Relaxed crystal structures

Li5Fe2O7 (C2/c), relaxed in r2SCAN+U:
{"group": "C2/c", "cell": {"a": 17.48, "b": 5.681, "c": 9.482, "beta": 97.89}, "sites": [["Li", "8f", 0.9587, 0.38, 0.115], ["Li", "8f", 0.8859, 0.8734, 0.8194], ["Li", "8f", 0.8877, 0.3742, 0.8259], ["Li", "8f", 0.817, 0.8689, 0.5401], ["Li", "8f", 0.7516, 0.8819, 0.248], ["Fe", "8f", 0.9606, 0.887, 0.1088], ["Fe", "8f", 0.8198, 0.3872, 0.5411], ["O", "4e", 0, 0.1131, 0.25], ["O", "4e", 0, 0.6664, 0.25], ["O", "8f", 0.9353, 0.1125, 0.9769], ["O", "8f", 0.9187, 0.6402, 0.9805], ["O", "8f", 0.8561, 0.1354, 0.6713], ["O", "8f", 0.8515, 0.6021, 0.6718], ["O", "8f", 0.7789, 0.139, 0.4047], ["O", "8f", 0.7911, 0.6017, 0.409]]}

Li5Fe2O7 (C2/c), relaxed in r2SCAN+U:
{"group": "C2/c", "cell": {"a": 16.945, "b": 5.767, "c": 9.571, "beta": 95.68}, "sites": [["Li", "8f", 0.9645, 0.3774, 0.1153], ["Li", "8f", 0.891, 0.8733, 0.8158], ["Li", "8f", 0.8924, 0.3814, 0.8198], ["Li", "8f", 0.8195, 0.8659, 0.5339], ["Li", "8f", 0.7507, 0.8841, 0.2491], ["Fe", "8f", 0.9649, 0.8734, 0.1082], ["Fe", "8f", 0.821, 0.3911, 0.5326], ["O", "4e", 0, 0.1089, 0.25], ["O", "4e", 0, 0.6401, 0.25], ["O", "8f", 0.9396, 0.125, 0.964], ["O", "8f", 0.92, 0.6369, 0.9702], ["O", "8f", 0.8625, 0.133, 0.6607], ["O", "8f", 0.851, 0.6001, 0.6624], ["O", "8f", 0.7798, 0.1431, 0.4028], ["O", "8f", 0.7898, 0.6016, 0.4051]]}

Li5Fe2O7 (P-1), relaxed in r2SCAN+U:
{"group": "P-1", "cell": {"a": 9.012, "b": 5.76, "c": 9.584, "alpha": 87.86, "beta": 94.86, "gamma": 70.73}, "sites": [["Li", "2i", 0.928, 0.4146, 0.1132], ["Li", "2i", 0.7783, 0.9841, 0.8173], ["Li", "2i", 0.7815, 0.4912, 0.8239], ["Li", "2i", 0.6394, 0.0441, 0.5328], ["Li", "2i", 0.5038, 0.1269, 0.2477], ["Li", "2i", 0.0746, 0.3399, 0.3872], ["Li", "2i", 0.2177, 0.7658, 0.6845], ["Li", "2i", 0.2151, 0.2698, 0.6819], ["Li", "2i", 0.3615, 0.6878, 0.9637], ["Li", "2i", 0.5006, 0.6392, 0.2527], ["Fe", "2i", 0.9272, 0.9072, 0.1055], ["Fe", "2i", 0.6407, 0.5673, 0.5356], ["Fe", "2i", 0.072, 0.8455, 0.3918], ["Fe", "2i", 0.3579, 0.2144, 0.967], ["O", "2i", 0.0063, 0.1055, 0.256], ["O", "2i", 0.9996, 0.6461, 0.2363], ["O", "2i", 0.8761, 0.1766, 0.974], ["O", "2i", 0.8371, 0.7108, 0.9671], ["O", "2i", 0.7223, 0.2665, 0.6629], ["O", "2i", 0.7007, 0.7427, 0.6619], ["O", "2i", 0.5603, 0.3641, 0.4045], ["O", "2i", 0.5813, 0.8122, 0.4049], ["O", "2i", 0.1214, 0.0694, 0.5415], ["O", "2i", 0.1562, 0.5646, 0.5231], ["O", "2i", 0.2782, 1.0017, 0.8392], ["O", "2i", 0.2964, 0.4584, 0.8336], ["O", "2i", 0.4407, 0.921, 0.0983], ["O", "2i", 0.4205, 0.3894, 0.0921]]}

NaFeO3 (Fddd), relaxed in r2SCAN+U:
{"group": "Fddd", "origin": 2, "cell": {"a": 6.338, "b": 8.026, "c": 17.403}, "sites": [["Na", "16g", 0.125, 0.125, 0.0544], ["Fe", "16g", 0.125, 0.125, 0.7077], ["O", "16e", 0.8098, 0.125, 0.125], ["O", "32h", 0.6498, 0.3547, 0.0271]]}

Li5Fe2O7 (P-1), relaxed in r2SCAN+U:
{"group": "P-1", "cell": {"a": 4.912, "b": 4.99, "c": 10.355, "alpha": 95.39, "beta": 77.53, "gamma": 109.32}, "sites": [["Li", "2i", 0.4276, 0.4895, 0.1387], ["Li", "2i", 0.7793, -0.0065, 0.4346], ["Li", "2i", 0.2877, 0.5043, 0.4286], ["Li", "2i", 0.1553, 0.5118, 0.7081], ["Li", "1d", 0.5, 0, 0], ["Li", "1c", 0, 0.5, 0], ["Fe", "2i", 0.9196, -0.0134, 0.1438], ["Fe", "2i", 0.6535, 0.0137, 0.7045], ["O", "2i", 0.229, 0.2396, 0.9918], ["O", "2i", 0.113, 0.2113, 0.2722], ["O", "2i", 0.5769, 0.761, 0.2849], ["O", "2i", 0.9358, 0.2362, 0.5854], ["O", "2i", 0.4915, 0.7706, 0.5849], ["O", "2i", 0.8389, 0.2309, 0.8474], ["O", "2i", 0.3327, 0.7934, 0.8446]]}

Li5Fe2O7 (Cc), relaxed in r2SCAN+U:
{"group": "Cc", "cell": {"a": 13.994, "b": 5.454, "c": 7.792, "beta": 95.63}, "sites": [["Fe", "4a", 0, 0.3309, 0], ["Fe", "4a", 0.7194, 0.3472, 0.5618], ["Li", "4a", 0.8506, 0.3357, 0.2819], ["Li", "4a", 0.5728, 0.3275, 0.8665], ["Li", "4a", 0.421, 0.3308, 0.1362], ["Li", "4a", 0.2825, 0.3241, 0.4292], ["Li", "4a", 0.1464, 0.3468, 0.7194], ["O", "4a", 0.1081, 0.3122, 0.144], ["O", "4a", 0.9655, 0.3761, 0.4514], ["O", "4a", 0.8153, 0.3336, 0.7206], ["O", "4a", 0.6825, 0.3443, 0.0376], ["O", "4a", 0.5337, 0.3184, 0.3261], ["O", "4a", 0.4052, 0.3088, 0.5787], ["O", "4a", 0.2545, 0.3411, 0.8974]]}
